Relaxed structures: Fm-3m LiF(100) on Cmcm Sr2Ta2O7(010)

6 cells of LiF(100) on 2 of Sr2Ta2O7(010), with [001] along [100]; the film is strained by −0.3% and −4.4% in the plane and +1.9% along its normal. The learned potential PET-MAD placed the film on the substrate, for up to three pairs of terminations. DFT then relaxed up to 6 Å on each side of the interface, with the rest of the substrate held and the rest of the film rigid, and the same atoms of each slab alone.

The interface (54 F, 54 Li, 56 O, 16 Sr and 16 Ta atoms), relaxed in r2SCAN+rVV10:
196
Lattice="3.9549 0 0 0 11.3787 0 0 0 57.6" pbc="T T F"
O 1.979 2.858 6.985
O 1.978 5.657 6.997
O 1.979 8.547 6.985
O 1.978 11.347 6.997
Sr 0 4.257 7.491
Sr 0 9.946 7.491
Ta 1.979 1.418 8.104
Ta 1.979 7.107 8.104
O 0 1.422 8.467
O 0 7.112 8.467
O 1.977 0.03 9.834
O 1.975 2.824 9.826
O 1.977 5.72 9.834
O 1.975 8.513 9.826
Sr 0.005 1.424 11.07
Ta 1.982 4.268 11.058
Sr 0.005 7.113 11.07
Ta 1.982 9.958 11.058
O 0 4.267 11.267
O 0 9.956 11.267
O 1.977 0 12.548
O 1.977 2.845 12.548
O 1.977 5.689 12.548
O 1.977 8.534 12.548
O 0 1.422 13.829
O 0 7.112 13.829
Ta 1.977 1.422 14.045
Sr 0 4.267 14.003
Ta 1.977 7.112 14.045
Sr 0 9.956 14.003
O 1.977 2.893 15.253
O 1.977 5.641 15.253
O 1.977 8.582 15.253
O 1.977 11.331 15.253
O 0 4.267 16.613
O 0 9.956 16.613
Ta 1.977 4.267 16.899
Ta 1.977 9.956 16.899
O 1.977 2.907 18.17
O 1.977 5.627 18.17
O 1.977 8.596 18.17
O 1.977 11.317 18.17
Sr 0 1.422 18.336
Sr 0 7.112 18.336
Sr 1.977 4.267 20.352
Sr 1.977 9.956 20.352
O 0 0.062 20.518
O 0 2.783 20.518
O 0 5.751 20.518
O 0 8.472 20.518
Ta 0 1.422 21.79
Ta 0 7.112 21.79
O 1.977 1.422 22.076
O 1.977 7.112 22.076
O 0 0.048 23.436
O 0 2.796 23.436
O 0 5.737 23.436
O 0 8.486 23.436
Ta 0 4.267 24.644
Ta 0 9.956 24.644
Sr 1.977 1.422 24.686
Sr 1.977 7.112 24.686
O 1.977 4.267 24.859
O 1.977 9.956 24.859
O 0 0 26.141
O 0 2.845 26.141
O 0 5.689 26.141
O 0 8.534 26.141
O 1.978 1.424 27.441
O 1.978 7.113 27.431
Ta 0.002 1.425 27.624
Sr 1.98 4.282 27.611
Ta 0.001 7.115 27.647
Sr 1.981 9.948 27.61
O 0 5.638 28.846
O 0 11.347 28.848
O 0 2.865 28.865
O 0 8.579 28.857
O 1.978 4.26 30.223
O 1.978 9.971 30.222
Ta 0.002 4.3 30.554
Ta 0.002 9.954 30.551
Sr 1.979 1.449 31.12
O 0.001 0.049 31.63
O 0.001 2.838 31.65
O 0.001 5.663 31.798
O 0.001 8.605 31.814
Sr 1.978 7.137 31.898
F 1.979 1.451 33.739
Li 0.002 5.238 33.842
Li 0.002 9.038 33.843
Li 0.002 1.453 33.903
F 1.979 5.364 34.015
F 1.979 8.915 34.027
Li 1.98 3.388 34.283
F 0.002 10.902 34.345
Li 1.981 10.89 34.284
F 0.002 3.38 34.351
F 0.002 7.137 34.352
Li 1.983 7.138 34.684
F 1.979 3.339 36.292
Li 0.001 3.355 36.257
Li 0.002 10.926 36.255
F 1.979 10.943 36.291
F 0.001 1.451 36.353
Li 1.978 1.451 36.447
F 0.001 5.254 36.437
Li 0.002 7.141 36.408
F 0.001 9.028 36.436
Li 1.978 5.21 36.464
F 1.979 7.14 36.461
Li 1.978 9.07 36.459
Li 0 1.452 38.392
F 1.978 1.452 38.401
F 0.001 3.339 38.419
Li 1.978 3.342 38.432
Li 0.001 5.234 38.415
F 1.978 5.232 38.432
Li 0 9.048 38.414
F 1.978 9.051 38.431
F 0.001 10.944 38.419
Li 1.979 10.939 38.431
F 0.001 7.141 38.451
Li 1.978 7.142 38.462
F 0.001 1.452 40.454
Li 1.978 1.452 40.454
Li 0.001 3.349 40.454
F 1.978 3.349 40.454
F 0.001 5.245 40.454
Li 1.978 5.245 40.454
Li 0.001 7.142 40.454
F 1.978 7.142 40.454
F 0.001 9.038 40.454
Li 1.978 9.038 40.454
Li 0.001 10.934 40.454
F 1.978 10.934 40.454
Li 0.001 1.452 42.475
F 1.978 1.452 42.475
F 0.001 3.349 42.475
Li 1.978 3.349 42.475
Li 0.001 5.245 42.475
F 1.978 5.245 42.475
F 0.001 7.142 42.475
Li 1.978 7.142 42.475
Li 0.001 9.038 42.475
F 1.978 9.038 42.475
F 0.001 10.934 42.475
Li 1.978 10.934 42.475
F 0.001 1.452 44.497
Li 1.978 1.452 44.497
Li 0.001 3.349 44.497
F 1.978 3.349 44.497
F 0.001 5.245 44.497
Li 1.978 5.245 44.497
Li 0.001 7.142 44.497
F 1.978 7.142 44.497
F 0.001 9.038 44.497
Li 1.978 9.038 44.497
Li 0.001 10.934 44.497
F 1.978 10.934 44.497
Li 0.001 1.452 46.518
F 1.978 1.452 46.518
F 0.001 3.349 46.518
Li 1.978 3.349 46.518
Li 0.001 5.245 46.518
F 1.978 5.245 46.518
F 0.001 7.142 46.518
Li 1.978 7.142 46.518
Li 0.001 9.038 46.518
F 1.978 9.038 46.518
F 0.001 10.934 46.518
Li 1.978 10.934 46.518
F 0.003 1.452 48.544
F 1.98 3.349 48.544
F 0.003 5.245 48.544
F 1.98 7.142 48.544
F 0.003 9.038 48.544
F 1.98 10.934 48.544
Li 1.984 1.451 48.55
Li 0.006 3.348 48.55
Li 1.984 5.244 48.55
Li 0.006 7.141 48.55
Li 1.984 9.037 48.55
Li 0.006 10.934 48.55
Li 0.004 1.45 50.519
Li 1.982 3.346 50.519
Li 0.004 5.243 50.519
Li 1.982 7.139 50.519
Li 0.004 9.036 50.519
Li 1.982 10.932 50.519
F 1.981 1.453 50.6
F 0.003 3.349 50.6
F 1.981 5.246 50.6
F 0.003 7.142 50.6
F 1.981 9.039 50.6
F 0.003 10.935 50.6

The strained slab of Fm-3m LiF(100) alone (54 F and 54 Li atoms), relaxed in r2SCAN+rVV10:
108
Lattice="3.9549 0 0 0 11.3787 0 0 0 30.24" pbc="T T F"
F 1.98 1.453 7.009
F 0.002 3.35 7.01
F 1.98 5.247 7.009
F 0.002 7.143 7.01
F 1.98 9.039 7.009
F 0.002 10.935 7.01
Li 0.003 1.453 7.069
Li 1.981 3.35 7.069
Li 0.003 5.246 7.069
Li 1.98 7.142 7.069
Li 0.003 9.039 7.069
Li 1.981 10.934 7.069
Li 1.979 1.453 9.043
Li 0.002 3.35 9.04
Li 1.979 5.247 9.044
Li 0.001 7.143 9.041
Li 1.979 9.039 9.044
Li 0.002 10.936 9.04
F 0.002 1.454 9.053
F 1.979 3.35 9.053
F 0.002 5.247 9.054
F 1.979 7.143 9.054
F 0.002 9.039 9.054
F 1.979 10.936 9.053
Li 0 1.454 11.076
F 1.978 1.454 11.076
F 0.001 3.35 11.076
Li 1.978 3.35 11.076
Li 0.001 5.247 11.076
F 1.978 5.247 11.076
F 0.001 7.143 11.077
Li 1.978 7.143 11.078
Li 0 9.04 11.076
F 1.978 9.04 11.076
F 0.001 10.936 11.076
Li 1.978 10.936 11.076
F 0 1.455 13.1
Li 1.977 1.455 13.1
Li 0 3.351 13.1
F 1.977 3.351 13.1
F 0 5.248 13.1
Li 1.977 5.248 13.1
Li 0 7.144 13.1
F 1.977 7.144 13.1
F 0 9.04 13.1
Li 1.977 9.04 13.1
Li 0 10.937 13.1
F 1.977 10.937 13.1
Li 0 1.455 15.121
F 1.977 1.455 15.121
F 0 3.351 15.121
Li 1.977 3.351 15.121
Li 0 5.248 15.121
F 1.977 5.248 15.121
F 0 7.144 15.121
Li 1.977 7.144 15.121
Li 0 9.04 15.121
F 1.977 9.04 15.121
F 0 10.937 15.121
Li 1.977 10.937 15.121
F 0 1.455 17.143
Li 1.977 1.455 17.143
Li 0 3.351 17.143
F 1.977 3.351 17.143
F 0 5.248 17.143
Li 1.977 5.248 17.143
Li 0 7.144 17.143
F 1.977 7.144 17.143
F 0 9.04 17.143
Li 1.977 9.04 17.143
Li 0 10.937 17.143
F 1.977 10.937 17.143
Li 0 1.455 19.164
F 1.977 1.455 19.164
F 0 3.351 19.164
Li 1.977 3.351 19.164
Li 0 5.248 19.164
F 1.977 5.248 19.164
F 0 7.144 19.164
Li 1.977 7.144 19.164
Li 0 9.04 19.164
F 1.977 9.04 19.164
F 0 10.937 19.164
Li 1.977 10.937 19.164
F 0.002 1.455 21.19
Li 1.983 1.454 21.197
Li 0.006 3.35 21.197
F 1.979 3.351 21.19
F 0.002 5.248 21.19
Li 1.983 5.247 21.197
Li 0.006 7.143 21.197
F 1.979 7.144 21.19
F 0.002 9.04 21.19
Li 1.983 9.04 21.197
Li 0.006 10.936 21.197
F 1.979 10.937 21.19
Li 0.003 1.452 23.165
F 1.98 1.455 23.246
Li 1.981 3.349 23.165
F 0.003 3.352 23.246
Li 0.003 5.245 23.165
F 1.98 5.248 23.246
F 0.003 7.144 23.246
Li 1.981 7.141 23.165
Li 0.003 9.038 23.165
F 1.98 9.041 23.246
F 0.003 10.937 23.246
Li 1.981 10.934 23.165
